Relaxed structures from a DFT study of an O vacancy near the interface of SiO2 on Si3N4

They can include metastable forms and reference structures, such as a clean host or a free molecule. Learned potentials proposed many of the starting structures, and made any amorphous part.

A periodic cell (H22N162O149Si194, charge +2), relaxed in HSE06:
527
Lattice="11.3 11.3 0 -11.3 11.3 0 0.0291 0.0511 25.4063" pbc="T T T"
O -5.018 10.115 0.148
O 6.297 10.172 0.137
Si 6.846 8.648 0.24
N 1.746 6.5 0.295
Si -4.423 8.606 0.25
Si 3.205 9.754 0.296
O -0.832 10.605 0.331
O -2.293 17.181 0.33
N 1.766 17.808 0.308
O -2.334 5.921 0.418
N -0.609 7.888 0.449
Si -8.07 9.727 0.366
O 10.481 10.578 0.386
N -0.609 19.178 0.413
Si -1.72 2.117 0.633
O -0.176 2.645 0.573
O 4.924 5.909 0.72
Si -1.683 13.55 0.694
N -7.093 8.361 0.811
N 4.183 8.401 0.817
O 4.988 17.22 0.803
Si 1.138 1.714 0.897
N 1.663 9.303 0.865
O -0.235 14.253 0.939
N 1.681 20.577 0.908
Si -5.235 16.099 1.025
Si 3.369 3.812 1.079
N -7.514 11.136 1.122
N 3.77 11.166 1.082
Si 1.134 13.329 1.065
Si 6.101 16.093 1.136
O -8.795 13.752 1.249
N -2.927 3.065 1.331
Si -5.782 10.896 1.302
Si 5.502 10.94 1.283
N -3.02 14.404 1.264
Si 3.46 15.137 1.338
Si -1.297 6.628 1.434
Si -1.313 17.907 1.389
N -6.306 14.792 1.545
N -5.049 12.342 1.58
N 6.264 12.363 1.633
O 2.537 13.85 1.681
N -4.658 7.955 1.839
N 6.605 7.975 1.814
N -2.061 12.186 1.846
N 5.062 14.825 1.767
Si 1.512 6.1 1.905
Si -0.701 11.137 1.894
N 9.233 12.113 1.874
Si 1.508 17.449 1.946
N -0.111 5.476 1.975
Si 10.591 11.094 1.967
N -0.107 16.82 1.979
Si -3.556 12.918 2.062
Si 7.774 12.892 2.125
N 2.677 4.878 2.217
N 0.658 12.19 2.217
N 0.663 0.841 2.258
N 2.686 16.278 2.326
Si -6.25 8.409 2.389
Si 5.024 8.449 2.376
N -4.254 16.588 2.381
N -4.182 5.271 2.452
Si 1.298 9.197 2.562
Si -5.845 13.489 2.622
Si 1.31 20.491 2.609
Si 5.512 13.466 2.747
Si -3.238 3.888 2.815
N -6.085 10.049 2.822
N 5.203 10.085 2.796
Si -3.307 15.214 2.764
N -2.142 7.108 2.923
N -0.323 9.774 2.851
Si -7.539 11.014 2.905
Si 3.746 11.035 2.882
Si -3.936 18.218 2.928
N -2.178 18.391 2.87
N -0.323 21.027 2.899
Si -3.895 6.914 2.974
N 1.472 7.526 3.022
H -1.034 9.059 2.956
H -1.021 20.297 2.98
N 1.475 18.839 3.071
N -4.305 13.894 3.356
N 7.075 13.861 3.43
Si -0.346 15.922 3.432
Si -0.304 4.611 3.453
H 3.586 6.956 3.473
N -8.912 10.179 3.538
N 2.378 10.182 3.505
H 3.616 18.189 3.467
N -7.035 12.596 3.573
N 4.297 12.573 3.642
N 0.901 3.409 3.683
N -6.893 7.474 3.686
N 4.396 7.516 3.682
N 0.851 14.732 3.729
N -1.846 15.161 3.702
Si 0.712 1.693 3.826
N -1.793 3.848 3.761
Si 2.413 4.225 3.769
Si 0.692 13 3.828
Si 2.355 15.548 3.845
H -1.559 1.907 4.13
H -1.595 13.155 4.087
N -0.849 12.585 4.449
N -0.831 1.293 4.462
Si -1.665 18.021 4.515
N 2.443 5.661 4.64
N -0.123 5.987 4.633
Si -1.635 6.708 4.555
N -4.48 7.373 4.59
N 6.816 7.381 4.555
N -0.159 17.302 4.617
Si 1.361 6.907 4.676
N 2.401 16.97 4.73
Si 1.327 18.216 4.72
N 3.449 3.527 4.943
N -9.339 12.447 4.906
N 1.946 12.443 4.894
N 3.404 14.829 4.99
N -2.861 5.555 5.125
Si 5.238 7.219 5.145
Si -9.415 10.728 5.12
Si 1.886 10.717 5.092
Si -7.773 13.167 5.081
Si 3.506 13.167 5.108
N -2.877 16.861 5.099
Si -6.065 7.196 5.164
H -3.93 13.779 5.19
H 7.417 13.768 5.226
Si -2.291 15.32 5.429
Si -2.266 4.024 5.473
N 0.321 10.409 5.67
N 0.319 21.736 5.697
Si -1.022 11.604 5.778
Si 10.281 11.633 5.804
N -2.048 19.094 5.827
Si 3.308 4.99 5.903
Si -3.518 6.848 5.932
N -2.032 7.769 5.861
N -3.259 14.01 5.93
Si -3.526 18.158 5.904
N 4.86 5.677 5.997
N 8.068 14.015 5.98
Si 3.29 16.29 5.961
N 4.853 16.959 6.023
N 1.885 7.679 6.166
N 3.07 10.148 6.231
N 1.839 19.001 6.205
N -8.245 10.149 6.259
N -2.382 10.674 6.269
N 8.924 10.697 6.293
H -0.464 16.282 6.339
H -0.426 4.983 6.371
H -5.761 10.654 6.44
H 5.554 10.685 6.416
N 5.074 8.289 6.539
N -6.254 8.269 6.551
N -1.139 15.584 6.626
N -1.117 4.302 6.662
N -7.116 12.835 6.657
N 4.167 12.841 6.684
Si -7.962 8.524 6.793
Si 3.364 8.527 6.772
Si -2.008 9.082 6.899
Si -2.006 20.391 6.892
Si -7.03 11.136 6.976
Si 4.28 11.138 6.965
N -0.579 0.868 7.349
N 2.278 5.16 7.318
N -0.572 12.147 7.314
N -4.313 6.557 7.401
Si 0.353 10.639 7.376
N 2.263 16.479 7.374
Si -5.515 16.582 7.41
Si 5.777 16.575 7.438
N -4.304 17.866 7.379
Si 0.345 21.956 7.403
Si -3.834 13.791 7.531
Si 7.463 13.799 7.567
N -5.236 14.854 7.625
Si 1.844 6.787 7.703
N -3.618 9.161 7.732
Si -3.329 10.895 7.734
N 6.055 14.849 7.659
Si 1.81 18.103 7.741
Si -4.989 8.14 7.848
Si 6.333 8.149 7.84
N 7.705 9.172 7.753
Si 7.992 10.908 7.771
N -4.51 12.172 7.9
N 6.799 12.177 7.93
N -0.538 9.283 7.95
N -0.544 20.595 7.967
N 1.631 11.508 8.137
Si -6.613 13.852 8.056
Si 4.667 13.852 8.088
N -9.685 11.526 8.175
Si -1.053 15.092 8.225
N 0.587 3.17 8.284
Si -1.046 3.806 8.255
N 3.174 7.689 8.297
N 0.58 14.458 8.265
N 3.141 19.008 8.325
Si 0.521 1.512 8.441
Si 0.53 12.793 8.406
N -2.382 2.74 8.532
N -2.378 14.009 8.491
Si 1.971 4.071 8.598
Si 1.946 15.369 8.631
N 4.219 10.847 8.692
N -7.097 10.868 8.706
N 4.902 5.551 8.832
N -8.029 14.383 8.847
N 0.606 6.949 8.915
N 3.258 14.396 8.882
N 4.886 16.856 8.853
N 0.579 18.271 8.957
N -2.433 11.162 9.174
N 8.879 11.198 9.22
Si -5.635 11.683 9.225
Si 5.66 11.678 9.237
Si 0.261 8.6 9.286
Si 0.24 19.923 9.322
Si 4.308 7.031 9.419
Si 2.599 10.971 9.422
Si 4.276 18.331 9.435
N -5.709 8.165 9.458
N 5.627 8.161 9.454
Si -8.708 10.991 9.451
N -1.062 4.867 9.596
Si -1.892 12.755 9.572
Si 9.392 12.799 9.622
N -1.083 16.161 9.567
H -6.01 16.3 9.588
H 5.261 16.304 9.615
N -6.19 13.177 9.685
N 5.084 13.163 9.708
N 1.713 9.541 9.854
N 1.687 20.881 9.904
N -0.222 1.321 10.022
N -0.211 12.559 9.965
N 1.743 4.842 10.138
H -1.925 4.904 10.116
H -1.957 16.191 10.07
Si 0.275 5.746 10.182
N 1.695 16.134 10.166
Si 0.234 17.045 10.198
N -4.844 10.659 10.295
N 6.467 10.667 10.314
Si -7.713 13.621 10.386
Si 3.555 13.601 10.413
Si -3.252 11.174 10.663
Si 8.046 11.204 10.701
N -8.883 12.331 10.688
N 2.41 12.29 10.662
Si 5.891 9.144 10.839
Si -5.462 9.158 10.837
N -0.366 8.67 10.882
N -0.401 20.014 10.914
N 3.891 6.509 11.019
H -2.48 7.036 11.024
N -2.847 12.864 10.979
N 8.423 12.906 11.023
N 3.834 17.817 11.029
H -2.507 18.369 11.06
Si 2.963 5.042 11.319
Si 2.915 16.331 11.349
Si 0.673 0.912 11.393
Si 0.662 12.148 11.361
Si 1.202 9.204 11.451
Si 1.155 20.554 11.496
N -7.541 14.822 11.657
N 3.653 14.778 11.714
N -0.103 6.248 11.825
Si -1.304 7.532 11.752
N -0.139 17.566 11.834
Si -1.325 18.858 11.781
O -4.29 8.73 11.914
O 7.075 8.757 11.923
N -6.865 9.209 11.915
N 4.503 9.17 11.916
N -2.605 10.73 12.213
Si 3.807 7.633 12.315
Si -7.56 7.663 12.31
N -10.388 10.737 12.313
N 0.97 10.663 12.266
N 8.716 10.784 12.255
N 2.075 8.013 12.399
N 2.017 19.349 12.431
Si -2.193 12.437 12.479
Si 9.063 12.492 12.53
N -0.495 12.866 12.595
N -0.563 1.684 12.691
O 2.263 5.409 12.757
O 2.229 16.736 12.78
Si 1.187 6.615 12.903
O 5.577 16.047 12.92
O -5.534 16.065 12.9
Si 1.141 17.926 12.93
Si -3.882 9.924 12.98
Si 7.463 9.938 13.013
N -5.225 11.052 13.033
N 6.113 11.064 13.061
Si -6.611 14.86 13.139
N -1.68 8.151 13.305
Si 4.633 10.235 13.312
Si -6.724 10.269 13.327
Si 4.518 14.829 13.254
N -1.655 19.495 13.34
H -1.124 8.977 13.502
O 3.283 11.106 13.525
O -5.787 13.541 13.479
H -1.101 20.327 13.507
O -8.094 11.136 13.598
O 5.44 13.556 13.59
N 4.713 7.031 13.747
N -6.647 7.076 13.736
O -3.207 12.889 13.685
Si 1.719 10.729 13.788
O 8.075 12.941 13.766
O 1.48 2.915 13.944
Si -5.307 5.973 13.886
O -3.846 6.74 13.876
Si -9.671 10.783 13.853
Si -4.746 12.425 13.936
Si -5.21 17.272 13.931
O -3.776 18.073 13.945
Si 6.516 12.45 13.985
Si 0.197 1.981 14.148
Si 0.129 13.158 14.136
O 1.195 14.361 14.213
O 0.853 6.856 14.489
Si -2.89 7.935 14.489
O -7.501 15.037 14.54
O 0.821 18.178 14.513
N -3.733 9.429 14.633
O 0.945 11.845 14.622
O 3.601 14.998 14.628
Si -2.829 19.269 14.561
O 1.522 9.411 14.677
N 7.605 9.456 14.666
O -10.525 11.879 14.719
O 1.413 20.753 14.703
N 4.873 9.523 14.886
N -6.459 9.569 14.902
Si 2.452 3.209 15.22
Si -6.786 7.939 15.222
Si 4.552 7.893 15.237
O -1.022 13.434 15.212
O -5.049 16.47 15.349
O 6.177 16.464 15.294
Si 1.558 7.997 15.428
Si 2.247 14.558 15.44
Si 1.507 19.324 15.441
O -0.557 2.815 15.508
O -4.902 11.835 15.456
O 6.397 11.832 15.496
Si -5.005 10.193 15.617
Si 6.296 10.184 15.614
O 3.074 7.598 15.791
O 3.037 18.969 15.798
O -2.176 7.729 15.932
O -2.125 19.1 16.009
O 1.587 4.371 16.064
O -8.809 13.172 16.184
O -5.662 7.416 16.301
O 2.407 13.144 16.285
O 5.632 7.377 16.358
Si 0.057 4.353 16.516
O 1.547 15.652 16.471
O -0.882 5.617 16.575
Si -4.989 5.978 16.673
Si -4.93 17.269 16.749
Si -1.036 13.255 16.808
O 0.857 8.159 16.866
O -0.793 17.078 16.871
O 0.818 19.529 16.882
Si -0.852 2.124 17.077
Si -2.002 6.711 17.158
O 6.151 9.93 17.218
O -5.111 9.953 17.229
O -2.54 12.846 17.16
O 8.904 13.149 17.223
O 0.167 0.948 17.305
O -3.478 6.045 17.286
Si -9.5 12.174 17.329
O 0.082 12.197 17.284
Si -1.954 18.118 17.281
O -9.276 10.556 17.423
Si 1.687 12.133 17.395
Si 0.229 15.946 17.415
O -3.446 17.464 17.386
O 1.985 10.505 17.522
O -0.67 14.626 17.547
O 5.418 16.483 17.713
O -0.302 3.463 17.814
O -5.75 16.403 17.808
Si 1.263 9.149 18.102
Si 1.243 20.555 18.062
O 4.596 14.142 18.347
O -6.566 14.046 18.434
O 6.967 11.964 18.53
Si 7.946 13.193 18.546
O -1.517 7.338 18.581
Si -5.412 10.716 18.631
Si 5.887 10.786 18.563
Si -3.296 13.053 18.559
O 7.168 14.595 18.596
O -0.165 9.564 18.743
O -4.434 11.964 18.728
O -8.962 12.848 18.689
O -3.982 14.519 18.653
Si 5.69 15.27 18.718
O -1.544 18.843 18.71
O -0.161 21.055 18.718
O -6.876 11.399 18.797
O 4.468 11.521 18.766
O 2.256 12.796 18.766
Si -5.455 15.173 18.797
O 0.607 16.401 18.908
Si 3.815 12.958 19.136
O 2.133 8.245 19.178
Si -7.413 12.884 19.161
O 2.091 19.712 19.175
Si -1.27 8.682 19.529
Si -1.218 20.183 19.583
O -2.717 9.359 19.726
O -2.203 12.731 19.691
O 8.952 12.938 19.779
O 8.658 9.554 19.899
O -5.207 9.755 19.928
O 6.102 9.85 19.869
O 5.6 15.991 20.144
O -5.594 15.797 20.269
O 3.729 6.304 20.404
O 3.788 18.021 20.435
Si 2.457 7.328 20.5
Si 0.723 16.287 20.509
Si 2.407 18.867 20.535
O -7.421 13.28 20.722
O 3.934 13.446 20.67
O 1.857 15.161 20.739
O 1.178 6.328 20.802
Si -3.86 9.701 20.841
Si 7.369 9.797 20.864
O 1.245 17.793 20.942
O 1.817 3.741 21.072
O -0.676 8.646 21.057
O -0.472 20.221 21.089
Si 4.798 5.397 21.249
Si -2.283 12.21 21.216
Si 4.789 16.949 21.158
Si 8.864 12.326 21.271
O -0.659 15.825 21.278
O -3.55 11.191 21.454
O -1.002 11.296 21.546
O 7.631 11.293 21.508
Si 3.129 14.554 21.528
O 10.208 11.455 21.552
Si 0.967 4.988 21.699
O 2.822 8.339 21.721
Si -8.194 14.291 21.71
O 2.585 20.056 21.676
O -0.556 4.412 21.819
O -5.462 6.463 22.033
O -3.943 8.577 22.011
O 7.19 8.64 21.97
O -2.317 13.627 22.011
O 3.976 15.847 22.023
O 5.755 6.387 22.075
Si -0.43 9.897 22.107
O 4.06 4.234 22.167
O 8.891 13.651 22.192
Si -0.521 21.411 22.19
O 1.148 10.223 22.302
Si -1.277 14.811 22.436
O -10.234 10.779 22.698
Si -1.23 3.289 22.792
O -8.75 13.22 22.825
O 2.64 13.744 22.807
Si -4.409 7.291 22.917
Si 6.771 7.345 22.888
Si 2.19 9.174 22.95
O -0.022 13.98 22.996
O -0.039 2.184 23.124
Si -9.145 9.412 23.059
O 1.485 5.316 23.2
O -3.18 6.286 23.313
O -3.208 17.786 23.268
Si -10.077 12.54 23.394
O -1.146 9.467 23.488
O -1.221 20.895 23.516
O -2.023 15.592 23.645
Si 1.395 14.235 23.682
O 1.453 15.917 23.745
O 1.229 8.183 23.799
O 1.177 19.684 23.808
O -1.922 4.085 24.022
O 3.684 6.699 23.964
O 3.217 9.814 24.042
O 3.66 17.872 24.007
O -8.046 9.919 24.101
Si 2.477 5.696 24.407
N -5.147 7.731 24.404
N 6.111 7.802 24.394
Si -2.984 16.643 24.412
Si -2.96 5.238 24.551
Si 2.534 16.808 24.579
H 9.233 12.902 24.744
H -1.764 13.103 24.732
O -9.912 12.189 24.932
O 1.492 13.192 24.913
O 3.098 4.311 24.962
O -4.408 16.076 24.981
O -4.396 4.686 25.091
Si -6.58 7.155 25.137
Si 4.695 7.217 25.134
Si -1.353 9.287 25.079
Si -1.374 20.59 25.121
O 3.35 15.554 25.195
O -2.872 8.897 25.303
O 8.417 8.893 25.333
Si 1.039 8.033 25.392
Si 1.048 19.338 25.401
